Relaxed structures: Fm-3m PbSe(111) on I4/mmm Bi2O2Se(103)

6 cells of PbSe(111) on 3 of Bi2O2Se(103), with [10-1] along [3-1-1]; the film is strained by +2.2% and −1.8% in the plane and −0.1% along its normal. The learned potential PET-MAD placed the film on the substrate, for up to three pairs of terminations. DFT then relaxed up to 6 Å on each side of the interface, with the rest of the substrate held and the rest of the film rigid, and the same atoms of each slab alone.

The interface (48 Bi, 48 O, 42 Pb and 66 Se atoms), relaxed in r2SCAN+rVV10:
204
Lattice="1.9422 8.4443 0 -11.6535 0 0 0 0 60.48" pbc="T T F"
O -9.74 6.685 6.643
O -5.855 6.685 6.643
O -1.971 6.685 6.643
Bi -9.734 4.446 7.172
Bi -5.85 4.446 7.172
Bi -1.965 4.446 7.172
Se -7.782 1.991 7.437
Se -3.897 1.991 7.437
Se -0.012 1.991 7.437
Bi -7.849 7.522 7.476
Bi -3.964 7.522 7.476
Bi -0.08 7.522 7.476
O -7.789 5.377 7.981
O -3.905 5.377 7.981
O -0.021 5.377 7.981
O -9.721 4.138 9.367
O -5.836 4.138 9.367
O -1.952 4.138 9.367
Bi -9.716 1.848 9.77
Bi -5.831 1.848 9.77
Bi -1.946 1.848 9.77
Se -9.685 7.634 10
Se -5.801 7.634 10
Se -1.916 7.634 10
Bi -7.78 4.982 10.32
Bi -3.896 4.982 10.32
Bi -0.011 4.982 10.32
O -7.777 2.798 10.788
O -3.892 2.798 10.788
O -0.008 2.798 10.788
O -9.711 1.405 12.152
O -5.827 1.405 12.152
O -1.942 1.405 12.152
Bi -7.769 7.597 12.687
Bi -3.884 7.597 12.687
Bi 0 7.597 12.687
Se -9.711 4.957 12.855
Se -5.827 4.957 12.855
Se -1.942 4.957 12.855
Bi -7.769 2.318 13.022
Bi -3.884 2.318 13.022
Bi 0 2.318 13.022
O -7.769 0.065 13.558
O -3.884 0.065 13.558
O 0 0.065 13.558
O -7.769 7.169 14.963
O -3.885 7.169 14.963
O 0 7.169 14.963
Bi -7.769 4.916 15.499
Bi -3.884 4.916 15.499
Bi 0 4.916 15.499
Se -9.711 2.277 15.666
Se -5.827 2.277 15.666
Se -1.942 2.277 15.666
Bi -9.711 8.082 15.834
Bi -5.827 8.082 15.834
Bi -1.942 8.082 15.834
O -9.711 5.829 16.369
O -5.827 5.829 16.369
O -1.942 5.829 16.369
O -7.769 4.489 17.775
O -3.885 4.489 17.775
O 0 4.489 17.775
Bi -7.769 2.236 18.31
Bi -3.884 2.236 18.31
Bi 0 2.236 18.31
Se -7.769 8.041 18.478
Se -3.884 8.041 18.478
Se 0 8.041 18.478
Bi -9.711 5.402 18.645
Bi -5.827 5.402 18.645
Bi -1.942 5.402 18.645
O -9.711 3.149 19.181
O -5.827 3.149 19.181
O -1.942 3.149 19.181
O -7.769 1.809 20.586
O -3.884 1.809 20.586
O 0 1.809 20.586
Bi -9.711 8 21.122
Bi -5.827 8 21.122
Bi -1.942 8 21.122
Se -7.769 5.361 21.289
Se -3.884 5.361 21.289
Se 0 5.361 21.289
Bi -9.711 2.721 21.457
Bi -5.827 2.721 21.457
Bi -1.942 2.721 21.457
O -9.711 0.469 21.992
O -5.827 0.469 21.992
O -1.942 0.469 21.992
O -9.734 7.529 23.381
O -5.829 7.549 23.38
O -1.914 7.549 23.38
Bi -5.809 5.353 23.891
Bi -9.709 5.326 23.997
Bi -1.885 5.304 23.951
Se -3.973 2.653 24.093
Se -7.779 2.689 24.159
Se -0.024 2.676 24.17
Bi -9.724 0.001 24.305
Bi -5.784 0.009 24.288
Bi -1.927 0.088 24.272
O -3.861 6.203 24.79
O -7.76 6.196 24.851
O 0.018 6.237 24.855
O -5.771 4.913 26.174
O -1.944 4.865 26.181
O -9.678 4.872 26.287
Bi -9.297 2.68 26.624
Bi -5.657 2.784 26.675
Se -5.921 8.355 26.704
Bi -1.942 2.715 26.839
Se -9.696 8.219 26.846
Se -1.91 8.231 26.822
Bi -3.783 5.828 27.022
Bi -7.711 5.881 27.117
Bi 0.07 6.22 27.077
O -7.594 3.546 27.532
O -3.855 3.583 27.586
O -0.699 3.367 28.324
Pb -10.557 2.419 29.584
Pb -1.83 5.083 29.746
Pb -4.753 8.318 29.66
Se -6.468 6.353 30.632
Se 0.719 4.868 30.925
Se -0.205 0.611 31.1
Se -7.711 2.083 31.074
Se -3.357 3.382 31.18
Se -2.395 7.652 31.24
Pb -9.366 0.098 32.622
Pb -4.268 5.779 32.683
Pb -5.274 1.56 32.904
Pb -1.004 2.913 32.858
Pb -8.399 4.397 32.922
Pb -0.047 7.216 32.963
Se -10.006 2.579 34.549
Se -2.676 1.141 34.616
Se -5.962 3.978 34.599
Se -1.684 5.4 34.624
Se -9.14 6.772 34.631
Se -4.9 8.216 34.64
Pb -0.188 0.737 36.374
Pb -7.633 2.144 36.374
Pb -3.425 3.552 36.374
Pb 0.783 4.959 36.374
Pb -6.662 6.367 36.374
Pb -2.454 7.774 36.374
Se -9.359 0.268 38.146
Se -5.151 1.675 38.146
Se -0.943 3.083 38.146
Se -8.388 4.49 38.146
Se -4.18 5.897 38.146
Se 0.028 7.305 38.146
Pb -2.669 1.206 39.918
Pb -10.115 2.613 39.918
Pb -5.906 4.021 39.918
Pb -1.698 5.428 39.918
Pb -9.143 6.836 39.918
Pb -4.935 8.243 39.918
Se -0.188 0.737 41.69
Se -7.633 2.144 41.69
Se -3.425 3.552 41.69
Se 0.783 4.959 41.69
Se -6.662 6.367 41.69
Se -2.454 7.774 41.69
Pb -9.359 0.268 43.462
Pb -5.151 1.675 43.462
Pb -0.943 3.083 43.462
Pb -8.388 4.49 43.462
Pb -4.18 5.897 43.462
Pb 0.028 7.305 43.462
Se -2.669 1.206 45.234
Se -10.115 2.613 45.234
Se -5.906 4.021 45.234
Se -1.698 5.428 45.234
Se -9.143 6.836 45.234
Se -4.935 8.243 45.234
Pb -0.188 0.737 47.007
Pb -7.633 2.144 47.007
Pb -3.425 3.552 47.007
Pb 0.783 4.959 47.007
Pb -6.662 6.367 47.007
Pb -2.454 7.774 47.007
Se -9.416 0.279 48.74
Se -1 3.094 48.74
Se -4.237 5.909 48.74
Se -5.086 1.774 48.823
Se -8.323 4.589 48.823
Se 0.093 7.403 48.823
Pb -2.645 1.294 50.51
Pb -5.882 4.109 50.51
Pb -9.119 6.924 50.51
Pb -10.085 2.759 50.619
Pb -1.668 5.574 50.619
Pb -4.905 8.389 50.619
Se -7.717 2.23 52.291
Se 0.699 5.045 52.291
Se -2.538 7.859 52.291
Se -0.057 0.945 52.444
Se -3.295 3.759 52.444
Se -6.532 6.574 52.444
Pb -9.231 0.512 53.82
Pb -0.814 3.327 53.82
Pb -4.052 6.142 53.82

The strained slab of Fm-3m PbSe(111) alone (42 Pb and 42 Se atoms), relaxed in r2SCAN+rVV10:
84
Lattice="1.9422 8.4443 0 -11.6535 0 0 0 0 38.4" pbc="T T F"
Pb -10.214 2.378 7.148
Pb -5.035 8.008 7.149
Pb -1.798 5.192 7.151
Se -7.713 1.977 8.483
Se 0.705 4.792 8.483
Se -2.533 7.607 8.483
Se -0.106 0.63 8.602
Se -3.344 3.444 8.603
Se -6.58 6.259 8.602
Pb -9.391 0.107 10.273
Pb -0.975 2.922 10.273
Pb -4.211 5.736 10.273
Pb -5.173 1.575 10.423
Pb -8.41 4.39 10.423
Pb 0.007 7.204 10.423
Se -2.711 1.117 12.086
Se -10.049 2.589 12.149
Se -5.948 3.932 12.086
Se -1.633 5.404 12.149
Se -9.185 6.747 12.086
Se -4.869 8.219 12.149
Pb -0.18 0.728 13.889
Pb -7.625 2.135 13.889
Pb -3.417 3.543 13.889
Pb 0.791 4.95 13.889
Pb -6.654 6.357 13.889
Pb -2.446 7.765 13.889
Se -9.352 0.259 15.662
Se -5.144 1.666 15.662
Se -0.935 3.074 15.662
Se -8.381 4.481 15.662
Se -4.172 5.888 15.662
Se 0.036 7.296 15.662
Pb -2.662 1.197 17.433
Pb -10.107 2.604 17.433
Pb -5.899 4.012 17.433
Pb -1.691 5.419 17.433
Pb -9.136 6.826 17.433
Pb -4.928 8.234 17.433
Se -0.18 0.728 19.206
Se -7.625 2.135 19.206
Se -3.417 3.543 19.206
Se 0.791 4.95 19.206
Se -6.654 6.357 19.206
Se -2.446 7.765 19.206
Pb -9.352 0.259 20.978
Pb -5.144 1.666 20.978
Pb -0.935 3.074 20.978
Pb -8.381 4.481 20.978
Pb -4.172 5.888 20.978
Pb 0.036 7.296 20.978
Se -2.662 1.197 22.75
Se -10.107 2.604 22.75
Se -5.899 4.012 22.75
Se -1.691 5.419 22.75
Se -9.136 6.826 22.75
Se -4.928 8.234 22.75
Pb -0.18 0.728 24.522
Pb -7.625 2.135 24.522
Pb -3.417 3.543 24.522
Pb 0.791 4.95 24.522
Pb -6.654 6.357 24.522
Pb -2.446 7.765 24.522
Se -9.409 0.27 26.256
Se -5.078 1.765 26.338
Se -0.993 3.085 26.256
Se -8.315 4.579 26.338
Se -4.23 5.899 26.256
Se 0.101 7.394 26.338
Pb -2.637 1.285 28.025
Pb -5.874 4.1 28.025
Pb -9.111 6.915 28.025
Pb -10.077 2.75 28.134
Pb -1.661 5.565 28.134
Pb -4.898 8.38 28.134
Se -7.709 2.221 29.806
Se 0.707 5.035 29.806
Se -2.53 7.85 29.806
Se -0.05 0.935 29.959
Se -3.287 3.75 29.959
Se -6.524 6.565 29.959
Pb -9.223 0.503 31.335
Pb -0.807 3.318 31.335
Pb -4.044 6.133 31.335
